Relaxed structures: Pm-3m ScPd3(100) on Fm-3m TiC(100)

5 cells of ScPd3(100) on 8 of TiC(100), with [02-1] along [001]; the film is strained by −2.4% and −2.4% in the plane and +2.8% along its normal. The learned potential PET-MAD placed the film on the substrate, for up to three pairs of terminations. DFT then relaxed up to 6 Å on each side of the interface, with the rest of the substrate held and the rest of the film rigid, and the same atoms of each slab alone.

The interface (48 C, 45 Pd, 15 Sc and 48 Ti atoms), relaxed in r2SCAN+rVV10:
156
Lattice="6.1178 6.1178 0 -6.1178 6.1178 0 0 0 38.4" pbc="T T F"
C -0.001 0 7.646
C -3.06 3.059 7.646
C -0.001 3.059 7.646
C 3.058 3.059 7.646
C -3.06 6.118 7.646
C -0.001 6.118 7.646
C 3.058 6.118 7.646
C -0.001 9.177 7.646
Ti -1.531 1.53 7.747
Ti 1.528 1.53 7.747
Ti -4.59 4.589 7.747
Ti -1.531 4.589 7.747
Ti 1.528 4.589 7.747
Ti 4.587 4.589 7.747
Ti -1.531 7.648 7.747
Ti 1.528 7.648 7.747
Ti -0.001 0.002 9.836
C 1.528 1.529 9.82
Ti -3.06 3.061 9.836
Ti -0.001 3.061 9.836
Ti 3.058 3.061 9.836
C -1.531 4.588 9.82
C 1.528 4.588 9.82
C 4.587 4.588 9.82
Ti -3.06 6.12 9.836
Ti -0.001 6.12 9.836
Ti 3.058 6.12 9.836
C -1.531 7.647 9.82
C 1.528 7.647 9.82
C 4.587 7.647 9.82
Ti -0.001 9.178 9.836
C 1.528 10.706 9.82
C 0 -0.001 11.973
Ti -1.53 1.532 11.981
Ti 1.528 1.532 11.981
C -3.059 3.058 11.973
C 0 3.058 11.973
C 3.059 3.058 11.973
Ti -4.589 4.591 11.981
Ti -1.53 4.591 11.981
Ti 1.528 4.591 11.981
Ti 4.587 4.591 11.981
C -3.059 6.117 11.973
C 0 6.117 11.973
C 3.058 6.117 11.973
Ti -1.53 7.65 11.981
Ti 1.528 7.649 11.981
C 0 9.176 11.973
Ti -3.058 3.061 14.119
Ti -0.002 3.061 14.119
Ti 3.06 3.063 14.119
C -1.53 4.59 14.139
C 4.588 4.59 14.145
Ti -3.059 6.117 14.119
Ti -0.002 6.118 14.119
Ti 3.061 6.117 14.119
Ti 6.115 6.116 14.119
Ti -0.004 9.18 14.119
C -1.53 1.531 14.153
C 1.529 1.531 14.156
C -4.589 4.589 14.153
C 1.528 4.59 14.153
C -1.531 7.648 14.154
C 1.529 7.648 14.156
Ti -1.53 1.534 16.245
Ti 1.529 1.53 16.24
Ti -4.585 4.589 16.245
Ti 1.525 4.59 16.245
Ti -1.53 7.644 16.245
Ti 1.529 7.648 16.24
C -0.006 0.015 16.316
C 0.01 3.061 16.309
Ti -1.53 4.589 16.256
Ti 4.588 4.589 16.267
C -3.069 6.117 16.309
C -0.002 6.129 16.309
C 3.044 6.113 16.316
C -3.054 9.163 16.316
C 0.013 9.183 16.316
C 3.06 9.167 16.309
Ti 3.025 6.064 18.34
Ti 6.063 6.152 18.341
Ti -3.005 9.144 18.34
Ti 0.033 9.232 18.34
Ti -3.012 3.04 18.356
Ti 0.019 3.107 18.356
Ti -3.079 6.072 18.356
Ti -0.048 6.138 18.356
C -1.53 4.589 18.473
C 4.588 4.589 18.458
C 1.529 1.53 18.722
C -4.589 4.599 18.653
C 1.529 4.579 18.653
C -1.52 7.648 18.653
C 1.529 7.648 18.723
C 4.578 7.648 18.653
Pd -0.302 1.961 20.643
Pd 4.589 4.589 20.55
Pd 1.099 5.816 20.643
Pd -2.755 7.217 20.643
Pd 1.961 9.481 20.643
Sc -1.529 4.589 20.75
Sc 2.014 3.409 20.871
Sc -5.072 5.769 20.87
Sc 3.409 7.164 20.87
Sc -0.349 8.132 20.871
Pd 1.53 1.53 22.737
Pd -2.131 2.77 22.706
Pd 0.291 3.986 22.706
Pd -3.348 5.192 22.706
Pd -0.926 6.408 22.706
Pd 1.53 7.648 22.737
Pd 2.783 5.209 22.754
Pd 5.209 6.395 22.754
Pd -2.149 8.901 22.754
Pd 0.278 10.087 22.754
Pd -0.305 2.152 24.748
Pd 0.909 5.813 24.748
Pd -2.752 7.027 24.748
Pd 2.152 9.484 24.748
Sc 2.142 3.369 24.822
Sc -1.528 4.589 24.833
Pd 4.589 4.589 24.781
Sc -5.199 5.809 24.822
Sc 3.369 7.037 24.822
Sc -0.308 8.259 24.822
Pd 1.531 1.53 26.786
Pd -2.14 2.754 26.786
Pd 0.307 3.978 26.786
Pd -3.364 5.201 26.786
Pd 2.754 5.201 26.786
Pd -0.917 6.424 26.786
Pd 5.201 6.425 26.786
Pd 1.531 7.648 26.786
Pd -2.14 8.872 26.786
Pd 0.307 10.095 26.786
Pd -0.305 2.144 28.797
Pd 4.589 4.591 28.797
Pd 0.919 5.815 28.797
Pd -2.752 7.038 28.797
Pd 2.142 9.486 28.797
Sc 2.142 3.365 28.865
Sc -1.529 4.589 28.865
Sc -5.199 5.813 28.865
Sc 3.366 7.036 28.865
Sc -0.305 8.26 28.865
Pd 1.529 1.531 30.79
Pd -2.141 2.755 30.79
Pd 0.306 3.979 30.79
Pd -3.365 5.203 30.79
Pd 2.753 5.202 30.79
Pd -0.918 6.425 30.79
Pd 5.2 6.426 30.79
Pd 1.529 7.65 30.79
Pd -2.142 8.873 30.79
Pd 0.306 10.096 30.79

The strained slab of Pm-3m ScPd3(100) alone (45 Pd and 15 Sc atoms), relaxed in r2SCAN+rVV10:
60
Lattice="6.1178 6.1178 0 -6.1178 6.1178 0 0 0 24" pbc="T T F"
Pd -0.304 2.142 6.962
Pd 4.59 4.59 6.962
Pd 0.919 5.813 6.962
Pd -2.752 7.037 6.962
Pd 2.143 9.484 6.962
Sc 2.143 3.366 7.062
Sc -1.528 4.589 7.062
Sc -5.199 5.813 7.062
Sc 3.366 7.036 7.062
Sc -0.304 8.26 7.062
Pd 1.531 1.53 8.959
Pd -2.14 2.754 8.959
Pd 0.308 3.977 8.959
Pd -3.363 5.201 8.959
Pd 2.755 5.201 8.959
Pd -0.916 6.425 8.959
Pd 5.202 6.425 8.959
Pd 1.531 7.648 8.959
Pd -2.14 8.872 8.959
Pd 0.307 10.095 8.959
Pd -0.304 2.142 10.995
Sc 2.143 3.366 11.044
Sc -1.528 4.589 11.044
Pd 4.59 4.589 10.995
Sc -5.199 5.813 11.044
Pd 0.919 5.813 10.995
Pd -2.752 7.036 10.995
Sc 3.366 7.036 11.044
Sc -0.304 8.26 11.044
Pd 2.143 9.483 10.995
Pd 1.531 1.53 13.028
Pd -2.14 2.754 13.028
Pd 0.307 3.978 13.028
Pd -3.363 5.201 13.028
Pd 2.755 5.201 13.028
Pd -0.916 6.425 13.028
Pd 5.202 6.425 13.028
Pd 1.531 7.648 13.028
Pd -2.14 8.872 13.028
Pd 0.307 10.095 13.028
Pd -0.304 2.144 15.039
Pd 4.59 4.591 15.039
Pd 0.919 5.815 15.039
Pd -2.752 7.039 15.039
Pd 2.143 9.486 15.039
Sc 2.143 3.366 15.107
Sc -1.528 4.589 15.107
Sc -5.199 5.813 15.107
Sc 3.366 7.036 15.107
Sc -0.304 8.26 15.107
Pd 1.53 1.531 17.032
Pd -2.141 2.755 17.032
Pd 0.306 3.979 17.032
Pd -3.365 5.203 17.032
Pd 2.753 5.202 17.032
Pd -0.917 6.425 17.032
Pd 5.2 6.426 17.032
Pd 1.53 7.65 17.032
Pd -2.141 8.873 17.032
Pd 0.306 10.096 17.032

The interface (48 C, 45 Pd, 15 Sc and 48 Ti atoms), relaxed in r2SCAN+rVV10:
156
Lattice="6.1178 6.1178 0 -6.1178 6.1178 0 0 0 38.4" pbc="T T F"
C -0.001 0 7.646
C -3.06 3.059 7.646
C -0.001 3.059 7.646
C 3.058 3.059 7.646
C -3.06 6.118 7.646
C -0.001 6.118 7.646
C 3.058 6.118 7.646
C -0.001 9.177 7.646
Ti -1.531 1.53 7.746
Ti 1.528 1.53 7.746
Ti -4.59 4.589 7.746
Ti -1.531 4.589 7.746
Ti 1.528 4.589 7.746
Ti 4.587 4.589 7.746
Ti -1.531 7.648 7.746
Ti 1.528 7.648 7.746
Ti -0.001 0.002 9.835
C 1.528 1.529 9.819
Ti -3.06 3.061 9.835
Ti -0.001 3.061 9.835
Ti 3.058 3.061 9.835
C -1.531 4.588 9.819
C 1.528 4.588 9.819
C 4.587 4.588 9.819
Ti -3.06 6.12 9.835
Ti -0.001 6.12 9.835
Ti 3.058 6.12 9.835
C -1.531 7.647 9.819
C 1.528 7.647 9.819
C 4.587 7.647 9.819
Ti -0.001 9.178 9.835
C 1.528 10.706 9.819
C 0 -0.001 11.972
Ti -1.53 1.532 11.98
Ti 1.528 1.532 11.98
C -3.059 3.058 11.972
C 0 3.058 11.972
C 3.059 3.058 11.972
Ti -4.589 4.591 11.98
Ti -1.53 4.591 11.98
Ti 1.528 4.591 11.98
Ti 4.587 4.591 11.98
C -3.059 6.117 11.972
C 0 6.117 11.972
C 3.058 6.117 11.972
Ti -1.53 7.65 11.98
Ti 1.528 7.649 11.98
C 0 9.176 11.972
C -1.53 1.53 14.144
C 1.527 1.53 14.146
Ti -3.06 3.059 14.131
Ti -0.001 3.06 14.132
Ti 3.058 3.061 14.131
C -4.589 4.588 14.146
C -1.529 4.59 14.146
C 1.528 4.589 14.144
C 4.587 4.589 14.144
Ti -3.06 6.118 14.132
Ti 0 6.119 14.131
Ti 3.058 6.118 14.132
Ti 6.116 6.118 14.131
C -1.531 7.649 14.146
C 1.529 7.648 14.144
Ti -0.001 9.177 14.132
C -3.058 3.061 16.29
C -0.001 3.059 16.299
C 3.055 3.057 16.29
Ti -4.583 4.586 16.275
Ti -1.528 4.595 16.275
Ti 1.534 4.586 16.278
Ti 4.59 4.594 16.279
C -3.06 6.118 16.299
C -0.003 6.121 16.29
C 3.058 6.118 16.298
Ti -4.592 7.641 16.275
Ti -1.537 7.65 16.275
Ti 1.526 7.642 16.278
Ti 4.581 7.65 16.278
C -0.001 9.177 16.299
C 0.001 12.233 16.29
Ti -3.05 3.059 18.362
Ti -0.001 3.059 18.378
Ti 3.049 3.058 18.362
Ti -3.06 6.117 18.384
Ti -0.003 6.127 18.362
Ti 3.057 6.117 18.393
Ti -0.001 9.177 18.378
Ti -0.001 12.226 18.362
C -4.569 4.578 18.496
C -1.521 4.609 18.495
C 1.544 4.576 18.485
C 4.599 4.604 18.484
C -4.599 7.626 18.497
C 1.516 7.63 18.486
C -1.552 7.657 18.496
C 4.571 7.659 18.485
Pd -3.791 4.286 20.554
Pd 2.265 4.365 20.557
Pd 4.802 5.323 20.556
Pd -1.237 5.384 20.553
Pd -4.889 6.838 20.555
Pd 1.308 6.901 20.558
Pd -2.337 7.938 20.553
Pd 3.843 7.86 20.557
Pd -0.004 3.052 20.912
Pd -0.005 9.17 20.912
Sc -3.064 6.111 22.643
Pd 3.055 6.111 22.645
Sc -0.634 1.195 22.717
Pd 1.929 2.422 22.66
Pd -1.938 3.683 22.66
Sc 0.624 4.909 22.717
Pd -0.636 7.236 22.66
Sc 1.852 8.541 22.717
Sc -1.862 9.799 22.717
Pd 0.625 11.103 22.66
Pd -0.005 3.052 24.653
Pd -3.692 4.285 24.697
Pd 2.441 4.275 24.702
Pd -1.238 5.483 24.697
Pd 4.89 5.497 24.702
Pd -4.89 6.739 24.696
Pd 1.218 6.724 24.701
Pd -2.436 7.937 24.697
Pd 3.668 7.947 24.702
Pd -0.005 9.17 24.653
Sc -0.616 1.215 26.696
Pd 1.83 2.441 26.715
Pd -1.841 3.665 26.715
Sc 0.607 4.886 26.696
Sc -3.063 6.11 26.696
Pd 3.054 6.112 26.715
Pd -0.617 7.335 26.715
Sc 1.831 8.557 26.696
Sc -1.84 9.78 26.696
Pd 0.607 11.006 26.715
Pd -0.006 3.051 28.754
Pd -3.676 4.275 28.754
Pd 2.441 4.276 28.753
Pd -1.23 5.499 28.753
Pd 4.888 5.498 28.754
Pd -4.9 6.723 28.753
Pd 1.218 6.722 28.754
Pd -2.453 7.945 28.754
Pd 3.665 7.946 28.753
Pd -0.006 9.17 28.753
Pd 1.829 2.44 30.719
Pd -1.842 3.663 30.719
Pd 3.052 6.11 30.719
Pd -0.618 7.334 30.719
Pd 0.605 11.005 30.719
Sc -0.618 1.218 30.763
Sc 0.606 4.888 30.763
Sc -3.065 6.112 30.763
Sc 1.829 8.559 30.763
Sc -1.841 9.782 30.763

The strained slab of Pm-3m ScPd3(100) alone (45 Pd and 15 Sc atoms), relaxed in r2SCAN+rVV10:
60
Lattice="6.1178 6.1178 0 -6.1178 6.1178 0 0 0 24" pbc="T T F"
Pd -0.006 3.048 6.94
Pd -3.676 4.271 6.94
Pd 2.442 4.271 6.94
Pd -1.229 5.495 6.94
Pd 4.889 5.495 6.94
Pd -4.9 6.718 6.94
Pd 1.218 6.718 6.94
Pd -2.453 7.942 6.94
Pd 3.665 7.942 6.94
Pd -0.006 9.165 6.94
Sc -0.617 1.212 8.906
Pd 1.83 2.436 8.928
Pd -1.841 3.659 8.928
Sc 0.606 4.883 8.906
Sc -3.064 6.106 8.906
Pd 3.053 6.106 8.928
Pd -0.617 7.33 8.928
Sc 1.83 8.553 8.906
Sc -1.841 9.777 8.906
Pd 0.606 11.001 8.928
Pd -0.005 3.047 10.961
Pd -3.676 4.271 10.961
Pd 2.442 4.271 10.961
Pd -1.229 5.495 10.961
Pd 4.889 5.494 10.961
Pd -4.899 6.718 10.961
Pd 1.218 6.718 10.961
Pd -2.453 7.942 10.961
Pd 3.666 7.942 10.961
Pd -0.005 9.165 10.961
Sc -0.616 1.21 12.965
Pd 1.83 2.436 12.985
Pd -1.841 3.66 12.985
Sc 0.607 4.881 12.965
Sc -3.063 6.105 12.965
Pd 3.054 6.107 12.985
Pd -0.617 7.331 12.985
Sc 1.831 8.552 12.965
Sc -1.84 9.776 12.965
Pd 0.606 11.001 12.985
Pd -0.006 3.046 15.023
Pd -3.677 4.27 15.023
Pd 2.441 4.271 15.022
Pd -1.23 5.494 15.022
Pd 4.888 5.493 15.023
Pd -4.9 6.718 15.022
Pd 1.218 6.717 15.023
Pd -2.453 7.94 15.023
Pd 3.665 7.941 15.022
Pd -0.006 9.165 15.022
Sc -0.618 1.213 17.033
Pd 1.829 2.435 16.988
Pd -1.842 3.658 16.988
Sc 0.606 4.883 17.033
Sc -3.065 6.107 17.033
Pd 3.052 6.106 16.988
Pd -0.619 7.329 16.988
Sc 1.829 8.554 17.033
Sc -1.842 9.777 17.033
Pd 0.605 11 16.988
